Relaxed structures from a DFT study of O at the asymmetric 77° grain boundary (9 -5 -4 -3)/(-3 8 -5 -7) in hcp Ru

They can include metastable forms and reference structures, such as a clean host or a free molecule. Learned potentials proposed many of the starting structures, and made any amorphous part.

A form of the boundary (O16Ru202), relaxed in r2SCAN:
218
Lattice="8.3278 0 -0.0044 -1.3171 11.0508 0.0031 -0.3368 4.9597 31.4879" pbc="T T T"
Ru 3.393 1.717 0.128
Ru -0.766 6.837 0.166
Ru 6.027 10.273 0.41
Ru 3.179 4.328 0.473
Ru 1.648 7.779 0.692
Ru 7.127 1.827 0.767
Ru 5.584 5.278 0.998
Ru 1.425 10.382 1.033
Ru 1.202 2.78 1.304
Ru 5.356 7.894 1.347
Ru 5.148 0.271 1.606
Ru 0.985 5.386 1.618
Ru 4.921 2.888 1.927
Ru -0.55 8.83 1.901
Ru 0.539 0.398 2.223
Ru 3.391 6.333 2.188
Ru 7.333 3.82 2.45
Ru 3.176 8.945 2.537
Ru 2.946 1.322 2.762
Ru 7.121 6.431 2.818
Ru 2.734 3.93 3.112
Ru 5.59 9.903 3.056
Ru 1.19 7.401 3.306
Ru 6.685 1.431 3.428
Ru 5.144 4.904 3.648
Ru 1.004 10.002 3.721
Ru 4.977 7.531 3.939
Ru 0.781 2.402 3.976
Ru 0.512 5.026 4.228
Ru 3.42 10.909 4.304
Ru 4.474 2.452 4.513
Ru -0.965 8.45 4.508
Ru 2.968 5.98 4.799
Ru -1.195 11.03 4.855
Ru 6.858 3.484 5.109
Ru 2.728 8.589 5.108
Ru 2.514 0.974 5.434
Ru 6.691 6.124 5.475
Ru 2.342 3.578 5.821
Ru 5.221 9.403 5.761
Ru 0.815 7.003 5.898
Ru 6.253 1.03 6.11
Ru 4.692 4.435 6.124
Ru 0.526 9.735 6.311
O 2.74 7.108 6.425
Ru 0.252 2.034 6.563
Ru 0.131 4.595 6.742
O 6.086 7.32 7.016
Ru 2.904 10.551 7.047
Ru 4.114 2.036 7.124
O 2.118 4.725 7.513
O 4.257 9.229 7.48
Ru 6.73 10.807 7.522
Ru 6.428 3.147 7.783
Ru 5.444 5.658 7.941
O 0.313 6.688 7.904
O -0.401 9.223 8.019
Ru 0.819 11.755 8.241
Ru 1.454 3.202 8.574
O 4.005 6.744 8.665
Ru 7.078 7.631 8.851
O 2.069 8.536 8.903
Ru 7.79 5.08 9.048
Ru 4.52 11.986 9.024
Ru 5.167 9.451 9.194
Ru 3.184 5.156 9.442
Ru 3.888 2.632 9.461
Ru 1.193 6.941 9.763
Ru 0.578 9.556 9.784
Ru 6.91 11.215 10.01
Ru 7.641 2.717 10.07
Ru 5.636 4.441 10.264
Ru 4.976 7.078 10.36
Ru 3.009 8.836 10.623
Ru 2.354 11.383 10.559
Ru 1.695 2.014 10.849
Ru 1.07 4.568 10.97
Ru 7.367 6.398 11.221
Ru 6.727 8.912 11.211
Ru 4.734 10.644 11.419
Ru 5.429 2.136 11.499
Ru 3.441 3.916 11.765
Ru 2.774 6.436 11.813
Ru 0.791 8.184 12.087
Ru 0.159 10.761 12.091
Ru 7.175 3.978 12.388
Ru 6.52 12.482 12.358
Ru 5.187 5.746 12.626
Ru 4.541 8.299 12.687
Ru 2.571 10.045 12.908
Ru 1.922 12.59 12.953
Ru 1.259 3.283 13.225
Ru 0.592 5.843 13.293
Ru 6.955 7.612 13.535
Ru 6.286 10.174 13.563
Ru 4.316 11.914 13.815
Ru 4.98 3.409 13.867
Ru 3.008 5.163 14.114
Ru 2.345 7.723 14.156
Ru 0.375 9.472 14.412
Ru -0.286 12.027 14.457
Ru 7.387 2.723 14.694
Ru 6.726 5.277 14.734
Ru 4.749 7.021 14.982
Ru 4.093 9.582 15.028
Ru 2.784 2.841 15.322
Ru 2.121 11.331 15.283
Ru 0.805 4.573 15.575
Ru 0.153 7.131 15.622
Ru 6.504 8.886 15.865
Ru 5.853 11.445 15.912
Ru 4.536 4.686 16.203
Ru 3.873 13.176 16.165
Ru 2.564 6.435 16.459
Ru 1.908 8.997 16.505
Ru -0.068 10.741 16.752
Ru -0.73 13.294 16.792
Ru 6.943 3.99 17.03
Ru 6.282 6.545 17.074
Ru 4.312 8.295 17.331
Ru 3.649 10.854 17.373
Ru 1.677 12.608 17.62
Ru 2.341 4.103 17.672
Ru 0.371 5.844 17.923
Ru -0.298 8.405 17.951
Ru 6.066 10.174 18.194
Ru 5.399 12.734 18.262
Ru 4.735 3.427 18.534
Ru 4.086 5.973 18.578
Ru 2.117 7.718 18.8
Ru 1.47 10.271 18.861
Ru 0.137 3.535 19.128
Ru -0.518 12.039 19.099
Ru 6.498 5.256 19.396
Ru 5.866 7.833 19.399
Ru 3.883 9.581 19.673
Ru 3.216 12.101 19.721
Ru 1.228 13.881 19.987
Ru 1.923 5.374 20.068
Ru -0.07 7.105 20.276
Ru -0.71 9.619 20.266
Ru 5.587 11.449 20.517
Ru 4.962 14.003 20.638
Ru 4.303 4.634 20.928
Ru 3.648 7.181 20.863
Ru 1.681 8.939 21.127
Ru 1.021 11.576 21.222
Ru -0.984 13.3 21.416
Ru -0.253 4.802 21.476
Ru 6.079 6.461 21.703
Ru 5.464 9.076 21.723
Ru 3.473 10.861 22.044
Ru 2.769 13.385 22.026
Ru 1.49 6.566 22.292
Ru 7.195 10.937 22.434
Ru 2.137 4.031 22.462
O 4.589 7.481 22.584
Ru -0.421 8.387 22.635
O 2.652 9.274 22.822
Ru 5.203 12.815 22.913
Ru 5.838 4.262 23.245
O 7.058 6.794 23.468
Ru 1.213 10.359 23.545
O 6.344 9.329 23.583
Ru 0.229 12.87 23.703
Ru -0.073 5.21 23.965
O 2.4 6.789 24.006
O 4.539 11.292 23.974
Ru 3.753 5.466 24.439
Ru 2.543 13.981 24.362
O 0.571 8.697 24.47
Ru 6.526 11.422 24.744
Ru 6.405 13.983 24.924
O 3.917 8.91 25.062
Ru 6.131 6.282 25.176
Ru 1.965 11.582 25.363
Ru 0.404 14.987 25.376
Ru 5.842 9.014 25.588
Ru 1.436 6.615 25.726
Ru 4.315 12.439 25.666
Ru -0.034 9.893 26.012
Ru 4.143 15.043 26.053
Ru 3.929 7.429 26.378
Ru -0.201 12.533 26.377
Ru 7.853 4.987 26.632
Ru 3.689 10.037 26.688
Ru 7.622 7.568 26.979
Ru 2.183 13.566 26.974
Ru 3.237 5.108 27.183
Ru 6.145 10.991 27.259
Ru 1.68 8.486 27.548
Ru 5.876 13.615 27.51
Ru 5.653 6.015 27.766
Ru 1.513 11.113 27.838
Ru -0.028 14.586 28.059
Ru 5.467 8.616 28.181
Ru 1.067 6.114 28.43
Ru 3.923 12.087 28.374
Ru -0.463 9.586 28.669
Ru 3.711 14.695 28.724
Ru 3.481 7.072 28.949
Ru -0.676 12.198 29.036
Ru 3.266 9.684 29.299
Ru 6.118 15.619 29.263
Ru 7.207 7.187 29.586
Ru 1.736 13.129 29.56
Ru 5.672 10.632 29.868
Ru 1.509 15.746 29.881
Ru 1.301 8.123 30.139
Ru 5.455 13.238 30.182
Ru 5.232 5.635 30.454
Ru 1.073 10.739 30.489
Ru -0.47 14.19 30.72
Ru 5.009 8.238 30.795
Ru 3.478 11.689 31.013
Ru 0.63 5.744 31.077
Ru 7.423 9.18 31.321
Ru 3.264 14.301 31.359

A form of the boundary (O16Ru202), relaxed in r2SCAN:
218
Lattice="8.3278 0 -0.0005 -1.3171 11.0508 -0.0081 2.4415 -0.7468 31.4973" pbc="T T T"
Ru 3.395 1.728 0.11
Ru -0.767 6.827 0.163
Ru 6.023 10.281 0.42
Ru 3.179 4.334 0.459
Ru 1.636 7.768 0.707
Ru 7.119 1.839 0.755
Ru 5.588 5.272 1.006
Ru 1.421 10.389 1.032
Ru 1.207 2.77 1.31
Ru 5.363 7.886 1.331
Ru 5.153 0.28 1.582
Ru 0.98 5.384 1.65
Ru -0.554 8.821 1.865
Ru 4.925 2.883 1.957
Ru 3.39 6.337 2.181
Ru 0.543 0.377 2.251
Ru 7.332 3.829 2.494
Ru 3.161 8.937 2.513
Ru 2.945 1.335 2.771
Ru 7.119 6.44 2.819
Ru 2.766 3.955 3.101
Ru 5.572 9.893 3.068
Ru 6.71 1.451 3.411
Ru 1.188 7.366 3.356
Ru 0.98 10.008 3.63
Ru 5.158 4.879 3.675
Ru 0.784 2.431 3.903
Ru 4.937 7.487 3.955
Ru 4.689 -0.065 4.199
Ru 0.606 4.988 4.265
Ru 7.301 8.431 4.502
Ru 4.489 2.52 4.581
Ru 8.39 0.037 4.855
Ru 2.98 5.934 4.864
Ru 6.934 3.402 5.079
Ru 2.722 8.515 5.165
Ru 2.522 0.993 5.361
Ru 6.677 6.106 5.393
Ru 5.103 9.53 5.644
Ru 2.326 3.643 5.748
Ru 6.236 1.031 6.074
Ru 0.731 6.995 6.066
Ru 0.564 9.509 6.12
Ru 4.784 4.55 6.406
Ru 4.526 7.188 6.541
O 0.998 0.413 6.687
Ru 2.908 10.482 6.757
O 7.505 2.39 6.889
O 6.724 4.893 7.006
O 3.504 1.187 7.162
Ru 6.858 8.182 7.199
O 1.731 3.092 7.429
O 0.848 5.577 7.477
Ru 2.755 5.823 7.775
O 6.122 0.563 8.005
O 5.109 3.211 7.963
Ru 2.047 8.4 7.968
Ru 0.622 1.692 8.299
Ru -0.057 10.165 8.413
Ru 7.004 3.414 8.583
Ru 6.29 6.01 8.594
Ru 4.416 7.726 8.933
Ru 3.844 10.231 9.011
Ru 3.059 0.962 9.113
Ru 2.412 3.54 9.209
Ru 0.407 5.293 9.397
Ru -0.199 7.828 9.45
Ru 6.204 9.529 9.72
Ru 6.88 1.09 9.768
Ru 4.812 2.876 9.925
Ru 4.166 5.42 10.051
Ru 2.195 7.147 10.279
Ru 1.57 9.705 10.329
Ru 0.912 0.429 10.612
Ru 8.579 2.984 10.639
Ru 6.588 4.724 10.889
Ru 5.951 7.259 10.975
Ru 4.6 0.518 11.217
Ru 3.953 8.988 11.255
Ru 2.66 2.25 11.453
Ru 1.979 4.808 11.501
Ru 8.348 6.525 11.751
Ru 7.699 9.089 11.807
Ru 7.028 -0.193 12.056
Ru 6.36 2.367 12.067
Ru 4.407 4.082 12.34
Ru 3.745 6.63 12.389
Ru 1.769 8.401 12.634
Ru 2.441 -0.091 12.701
Ru 8.79 1.651 12.948
Ru 8.126 4.211 12.999
Ru 6.152 5.961 13.249
Ru 5.509 8.52 13.309
Ru 3.527 10.265 13.53
Ru 4.182 1.771 13.562
Ru 2.21 3.517 13.817
Ru 1.549 6.072 13.864
Ru 7.908 7.82 14.118
Ru 7.25 10.375 14.158
Ru 6.593 1.075 14.393
Ru 5.931 3.632 14.445
Ru 3.958 5.38 14.693
Ru 3.304 7.932 14.749
Ru 1.989 1.186 15.042
Ru 1.333 9.675 14.994
Ru 8.34 2.934 15.287
Ru 7.686 5.492 15.34
Ru 5.71 7.229 15.585
Ru 5.053 9.793 15.623
Ru 4.398 0.488 15.873
Ru 3.741 3.051 15.912
Ru 1.765 4.789 16.157
Ru 1.111 7.347 16.21
Ru 8.118 0.606 16.503
Ru 7.462 9.095 16.455
Ru 6.147 2.349 16.747
Ru 5.493 4.901 16.803
Ru 3.519 6.649 17.051
Ru 2.858 9.205 17.103
Ru 2.2 -0.094 17.339
Ru 1.543 2.461 17.379
Ru 7.901 4.209 17.633
Ru 7.241 6.764 17.68
Ru 5.268 8.509 17.934
Ru 5.924 0.016 17.967
Ru 3.941 1.761 18.188
Ru 3.299 4.32 18.248
Ru 1.324 6.07 18.498
Ru 0.66 8.63 18.549
Ru 7.009 10.372 18.795
Ru 7.681 1.88 18.863
Ru 5.706 3.651 19.108
Ru 5.044 6.199 19.157
Ru 3.091 7.914 19.43
Ru 2.422 10.474 19.441
Ru 1.752 1.192 19.69
Ru 1.102 3.756 19.745
Ru 7.471 5.472 19.996
Ru 6.79 8.031 20.043
Ru 5.498 1.293 20.242
Ru 4.85 9.763 20.279
Ru 3.5 3.022 20.522
Ru 2.863 5.557 20.608
Ru 0.872 7.296 20.858
Ru 8.539 9.852 20.885
Ru 7.88 0.576 21.168
Ru 7.256 3.134 21.218
Ru 5.285 4.861 21.446
Ru 4.639 7.405 21.572
Ru 2.571 9.191 21.729
Ru 3.247 0.752 21.777
Ru 9.65 2.452 22.047
Ru 9.043 4.988 22.1
Ru 7.039 6.741 22.288
Ru 6.392 9.318 22.384
Ru 5.607 0.05 22.486
Ru 5.034 2.555 22.563
Ru 3.16 4.271 22.903
Ru 2.447 6.867 22.914
Ru 9.507 0.116 23.084
Ru 8.829 8.589 23.197
Ru 7.404 1.881 23.529
O 4.342 7.07 23.534
O 3.329 9.718 23.492
Ru 6.695 4.458 23.721
O 8.602 4.703 24.02
O 7.719 7.189 24.068
Ru 2.593 2.099 24.298
O 5.947 9.094 24.335
O 2.727 5.388 24.491
O 1.946 7.891 24.608
Ru 6.543 -0.201 24.74
O 8.452 9.868 24.81
Ru 4.925 3.092 24.956
Ru 4.666 5.73 25.091
Ru 8.887 0.772 25.377
Ru 8.72 3.285 25.43
Ru 3.215 9.25 25.423
Ru 7.124 6.638 25.749
Ru 4.347 0.75 25.853
Ru 2.774 4.174 26.104
Ru 6.929 9.288 26.136
Ru 6.729 1.766 26.332
Ru 2.517 6.879 26.417
Ru 6.471 4.347 26.633
Ru 1.06 10.244 26.642
Ru 4.962 7.761 26.916
Ru 2.149 1.85 26.995
Ru 8.844 5.293 27.232
Ru 4.762 10.346 27.298
Ru 4.514 2.794 27.541
Ru 8.667 7.85 27.594
Ru 4.293 5.402 27.822
Ru 8.471 0.273 27.867
Ru 8.262 2.915 28.141
Ru 2.741 8.83 28.085
Ru 3.879 0.387 28.429
Ru 6.685 6.326 28.396
Ru 2.332 3.841 28.678
Ru 6.505 8.946 28.726
Ru 6.29 1.344 28.984
Ru 2.118 6.451 29.002
Ru 8.908 9.904 29.245
Ru 6.061 3.944 29.316
Ru 4.526 7.398 29.54
Ru 10.005 1.46 29.632
Ru 8.47 4.897 29.847
Ru 4.298 10.001 29.915
Ru 4.088 2.395 30.165
Ru 8.244 7.511 30.187
Ru 8.03 -0.109 30.465
Ru 3.862 5.009 30.491
Ru 2.331 8.442 30.742
Ru 7.815 2.512 30.79
Ru 6.272 5.947 31.038
Ru 3.428 0 31.077
Ru 10.218 3.454 31.334
Ru 6.056 8.552 31.387
